Relaxed structures: Pnma SrZrO3(001) on P-4m2 InGaP2(100) [zincblende (110)]

1 cell of SrZrO3(001) on 2 of InGaP2(100), with [100] along [001]; the film is strained by −2.0% and −2.9% in the plane and +1.8% along its normal. The learned potential PET-MAD placed the film on the substrate, for up to three pairs of terminations. DFT then relaxed up to 6 Å on each side of the interface, with the rest of the substrate held and the rest of the film rigid, and the same atoms of each slab alone.

The strained slab of Pnma SrZrO3(001) alone (42 O, 14 Sr and 14 Zr atoms), relaxed in r2SCAN+rVV10:
70
Lattice="0 5.7092 0 -7.9693 0 0 0 0 33.6" pbc="T T F"
O -5.681 3.693 7.038
O -1.616 3.694 7.041
O -3.647 0.201 7.417
O -7.631 0.089 7.937
Sr -7.633 2.593 7.942
Sr -3.648 2.627 7.862
Zr -5.573 5.377 7.964
Zr -1.721 5.378 7.967
O -5.451 1.474 9.285
O -1.844 1.479 9.281
O -5.297 4.451 9.697
O -1.989 4.455 9.702
O -7.631 3.005 10.393
Sr -3.646 0.082 10.928
Zr -5.651 2.748 10.899
Zr -1.641 2.747 10.901
Sr -7.629 5.513 10.89
O -3.647 2.662 11.366
O -6.003 1.184 12.217
O -1.288 1.175 12.21
O -5.978 4.025 12.559
O -1.319 4.013 12.568
O -3.645 5.519 13.368
Sr -7.629 2.629 13.831
Sr -3.647 2.924 13.879
Zr -5.638 5.629 13.854
Zr -1.653 5.631 13.855
O -7.631 0.026 14.341
O -1.99 1.536 15.142
O -5.298 1.525 15.151
O -5.304 4.382 15.505
O -1.986 4.393 15.514
O -7.632 2.874 16.313
Sr -3.647 0.068 16.775
Zr -5.639 2.775 16.799
Zr -1.654 2.776 16.799
Sr -7.628 5.485 16.824
O -3.645 2.672 17.286
O -5.975 1.171 18.096
O -1.323 1.159 18.085
O -5.978 4.025 18.448
O -1.319 4.013 18.457
O -3.645 5.519 19.256
Sr -7.629 2.629 19.719
Zr -5.638 5.629 19.743
Zr -1.653 5.631 19.744
Sr -3.647 2.924 19.768
O -7.631 0.026 20.23
O -5.298 1.525 21.04
O -1.99 1.536 21.03
O -5.304 4.382 21.393
O -1.986 4.393 21.402
O -7.629 2.87 22.234
Sr -3.648 0.051 22.699
Zr -5.629 2.806 22.707
Zr -1.661 2.808 22.705
Sr -7.631 5.475 22.663
O -3.644 2.567 23.19
O -5.953 1.08 23.894
O -1.343 1.079 23.889
O -5.838 4.049 24.335
O -1.446 4.047 24.336
Zr -5.699 0.16 25.631
Zr -1.589 0.159 25.629
Sr -3.642 2.938 25.65
O -3.643 5.436 25.656
Sr -7.627 2.91 25.752
O -7.627 5.352 26.18
O -5.585 1.841 26.565
O -1.694 1.845 26.562

The interface (12 Ga, 12 In, 42 O, 24 P, 14 Sr and 14 Zr atoms), relaxed in r2SCAN+rVV10:
118
Lattice="0 5.7092 0 -7.9693 0 0 0 0 57.6" pbc="T T F"
P -3.989 1.449 7.037
P -0.005 1.449 7.037
Ga -5.981 2.497 7.731
Ga -1.996 2.497 7.731
In -7.968 0.016 9.174
In -3.983 0.016 9.174
P -5.977 4.179 9.349
P -1.992 4.179 9.349
P -7.968 1.523 11.258
P -3.983 1.523 11.258
Ga -5.975 2.837 11.322
Ga -1.99 2.837 11.322
In -3.985 0 13.281
In 0 0 13.281
P -5.977 4.161 13.281
P -1.992 4.161 13.281
P -3.985 1.548 15.273
P 0 1.548 15.273
Ga -5.977 2.855 15.273
Ga -1.992 2.855 15.273
In -3.985 0 17.265
In 0 0 17.265
P -5.977 4.161 17.265
P -1.992 4.161 17.265
P -3.985 1.548 19.258
P 0 1.548 19.258
Ga -5.977 2.855 19.258
Ga -1.992 2.855 19.258
In -3.985 0 21.25
In 0 0 21.25
P -5.977 4.161 21.25
P -1.992 4.161 21.25
P -3.985 1.548 23.242
P 0 1.548 23.242
Ga -5.977 2.855 23.242
Ga -1.992 2.855 23.242
P -5.975 4.147 25.24
P -1.991 4.156 25.24
In -7.963 5.701 25.224
In -3.988 5.702 25.224
P -7.967 1.557 27.213
P -3.982 1.557 27.214
Ga -1.99 2.851 27.24
Ga -5.975 2.868 27.261
In -3.935 5.55 29.025
In -0.031 5.551 29.024
P -1.987 3.949 29.327
P -5.973 4.041 29.308
O -3.829 0.836 30.913
O -0.087 0.838 30.913
Zr -7.932 2.501 32.017
Zr -3.932 2.5 32.019
Sr -5.939 5.574 31.986
O -5.932 2.414 32.139
Sr -1.955 5.386 32.104
O -1.948 2.728 32.457
O -7.7 4.298 33.154
O -4.171 4.299 33.152
O -7.824 1.426 33.736
O -4.038 1.427 33.74
O -1.949 5.407 34.541
Sr -5.932 2.677 34.842
Zr -7.939 5.4 34.925
Zr -3.929 5.399 34.927
Sr -1.946 2.422 34.954
O -5.934 5.37 35.322
O -3.658 3.79 36.211
O -0.24 3.799 36.218
O -3.607 0.925 36.579
O -0.297 0.936 36.57
O -5.932 2.43 37.378
Sr -1.947 5.249 37.841
Zr -7.926 2.54 37.865
Zr -3.941 2.542 37.866
Sr -5.934 5.544 37.89
O -1.95 2.646 38.352
O -7.585 4.146 39.162
O -4.277 4.156 39.153
O -7.591 1.293 39.515
O -4.273 1.304 39.524
O -1.95 5.495 40.324
Sr -1.946 2.396 40.834
Sr -5.935 2.689 40.786
Zr -7.926 5.395 40.81
Zr -3.941 5.396 40.81
O -5.933 5.293 41.297
O -3.611 3.779 42.096
O -0.293 3.791 42.106
O -3.607 0.925 42.468
O -0.297 0.936 42.459
O -5.932 2.43 43.267
Sr -1.947 5.249 43.73
Zr -7.926 2.54 43.754
Zr -3.941 2.542 43.755
Sr -5.934 5.544 43.779
O -1.95 2.646 44.24
O -4.277 4.156 45.041
O -7.585 4.146 45.051
O -7.591 1.293 45.404
O -4.273 1.304 45.413
O -1.947 5.49 46.244
Sr -1.949 2.386 46.674
Sr -5.935 2.672 46.71
Zr -7.916 5.426 46.717
Zr -3.949 5.428 46.715
O -5.932 5.187 47.201
O -3.63 3.699 47.9
O -0.271 3.7 47.904
O -3.734 0.958 48.346
O -0.157 0.96 48.346
Zr -3.876 2.78 49.64
Zr -0.017 2.78 49.642
O -5.93 2.347 49.667
Sr -5.93 5.559 49.66
Sr -1.946 5.53 49.763
O -1.945 2.263 50.191
O -7.872 4.462 50.576
O -3.981 4.465 50.573

The interface (12 Ga, 12 In, 42 O, 24 P, 14 Sr and 14 Zr atoms), relaxed in r2SCAN+rVV10:
118
Lattice="0 5.7092 0 -7.9693 0 0 0 0 57.6" pbc="T T F"
P -5.983 3.951 7.097
P -1.998 3.951 7.097
In -3.991 5.305 7.664
In -0.006 5.305 7.664
P -7.968 1.534 9.237
P -3.984 1.534 9.237
Ga -5.975 2.845 9.207
Ga -1.99 2.845 9.207
P -5.978 4.134 11.236
P -1.993 4.134 11.236
In -7.968 5.697 11.269
In -3.984 5.697 11.269
P -3.985 1.548 13.238
P 0 1.548 13.238
Ga -5.977 2.855 13.238
Ga -1.992 2.855 13.238
In -3.985 0 15.23
In 0 0 15.23
P -5.977 4.161 15.23
P -1.992 4.161 15.23
P -3.985 1.548 17.222
P 0 1.548 17.222
Ga -5.977 2.855 17.222
Ga -1.992 2.855 17.222
In -3.985 0 19.215
In 0 0 19.215
P -5.977 4.161 19.215
P -1.992 4.161 19.215
P -3.985 1.548 21.207
P 0 1.548 21.207
Ga -5.977 2.855 21.207
Ga -1.992 2.855 21.207
In -3.985 0 23.199
In 0 0 23.199
P -5.977 4.161 23.199
P -1.992 4.161 23.199
Ga -5.974 2.784 25.121
P -3.946 1.542 25.205
P -0.045 1.558 25.188
Ga -2.001 2.912 25.24
P -5.986 4.238 26.944
In -3.998 0.001 27.219
In -0.002 0.001 27.173
P -1.997 4.117 27.362
Ga -5.989 3.031 28.887
Ga -1.974 2.347 29.119
P -7.708 1.42 29.226
P -4.26 1.494 29.234
O -5.962 4.141 30.478
O -1.909 2.374 31.043
Zr -5.855 0.192 31.515
O -3.824 5.661 31.787
Zr -1.905 0.484 31.947
Sr -3.962 3.231 31.936
Sr -7.802 3.267 31.932
O -7.871 0.154 32.123
O -5.65 1.736 33.051
O -1.954 4.394 33.156
O -5.784 4.607 33.265
O -2.173 1.423 33.618
O -7.868 2.863 34.323
Sr -4.021 0.193 34.632
Sr -7.849 0.339 34.683
Zr -5.914 3.135 34.72
Zr -1.864 3.157 34.794
O -3.897 3.166 35.105
O -6.212 4.682 36.066
O -1.498 4.695 36.076
O -6.195 1.855 36.384
O -1.536 1.867 36.394
O -3.862 0.362 37.193
Zr -1.87 0.25 37.681
Zr -5.855 0.251 37.68
Sr -3.864 2.957 37.705
Sr -7.846 3.251 37.656
O -7.848 0.145 38.166
O -2.207 4.344 38.967
O -5.514 4.355 38.977
O -5.521 1.498 39.33
O -2.203 1.488 39.339
O -7.849 3.006 40.138
Sr -3.864 0.103 40.6
Sr -7.845 0.396 40.649
Zr -5.855 3.106 40.625
Zr -1.871 3.104 40.625
O -3.862 3.208 41.112
O -6.192 4.71 41.921
O -1.54 4.722 41.911
O -6.195 1.855 42.273
O -1.536 1.867 42.283
O -3.862 0.362 43.082
Sr -7.846 3.251 43.545
Zr -1.87 0.25 43.569
Zr -5.855 0.251 43.569
Sr -3.864 2.957 43.594
O -7.848 0.145 44.055
O -2.207 4.344 44.856
O -5.514 4.355 44.865
O -5.521 1.498 45.219
O -2.203 1.488 45.228
O -7.852 3.109 46.019
Sr -3.866 0.133 46.545
Sr -7.81 0.309 46.496
Zr -5.859 3.129 46.514
Zr -1.863 3.056 46.527
O -3.862 3.167 46.979
O -1.625 4.816 47.69
O -6.271 1.636 47.898
O -6.097 4.553 48.028
O -1.571 1.892 48.237
O -3.86 0.336 49.301
Zr -1.81 0.042 49.429
Sr -3.842 3.095 49.441
Zr -5.915 0.558 49.496
Sr -7.808 3.199 49.577
O -7.824 0.152 50.003
O -1.965 4.088 50.421
O -5.783 2.209 50.517

The strained slab of Pnma SrZrO3(001) alone (42 O, 14 Sr and 14 Zr atoms), relaxed in r2SCAN+rVV10:
70
Lattice="0 5.7092 0 -7.9693 0 0 0 0 33.6" pbc="T T F"
O -5.931 4.007 6.928
O -1.783 2.132 6.986
O -3.892 0.353 7.41
Sr -3.904 3.018 7.853
Zr -5.798 5.664 7.923
Zr -1.933 0.473 7.97
Sr -7.879 3.12 7.986
O -7.852 0.197 8.107
O -2.169 4.333 9.183
O -5.612 1.678 9.389
O -5.461 4.609 9.551
O -2.124 1.413 9.708
O -7.852 3.049 10.44
Sr -3.881 0.207 10.919
Sr -7.838 0.367 10.865
Zr -5.854 3.093 10.911
Zr -1.879 3.158 10.893
O -3.862 3.104 11.391
O -1.558 4.743 12.165
O -6.221 4.687 12.25
O -6.198 1.859 12.549
O -1.539 1.871 12.559
O -3.865 0.366 13.358
Zr -5.858 0.255 13.845
Zr -1.873 0.254 13.845
Sr -7.849 3.255 13.821
Sr -3.867 2.96 13.87
O -7.851 0.149 14.331
O -2.21 4.348 15.132
O -5.518 4.359 15.142
O -5.524 1.502 15.495
O -2.206 1.492 15.504
O -7.852 3.01 16.303
Sr -3.867 0.106 16.765
Sr -7.848 0.4 16.814
Zr -5.859 3.109 16.79
Zr -1.874 3.108 16.79
O -3.865 3.212 17.277
O -6.195 4.713 18.086
O -1.544 4.726 18.076
O -6.198 1.859 18.438
O -1.539 1.871 18.448
O -3.865 0.366 19.247
Zr -5.858 0.255 19.734
Zr -1.873 0.254 19.734
Sr -7.849 3.255 19.71
Sr -3.867 2.96 19.759
O -7.851 0.149 20.22
O -2.21 4.348 21.021
O -5.518 4.359 21.03
O -5.524 1.502 21.384
O -2.206 1.492 21.393
O -7.855 3.113 22.184
Sr -3.869 0.137 22.71
Sr -7.813 0.312 22.661
Zr -5.863 3.133 22.679
Zr -1.867 3.06 22.692
O -3.865 3.17 23.144
O -1.628 4.82 23.855
O -6.274 1.64 24.063
O -6.101 4.557 24.193
O -1.575 1.896 24.402
O -3.863 0.34 25.466
Zr -1.814 0.046 25.594
Sr -3.845 3.099 25.606
Zr -5.918 0.562 25.661
Sr -7.811 3.203 25.742
O -7.827 0.156 26.168
O -1.968 4.091 26.586
O -5.786 2.212 26.683
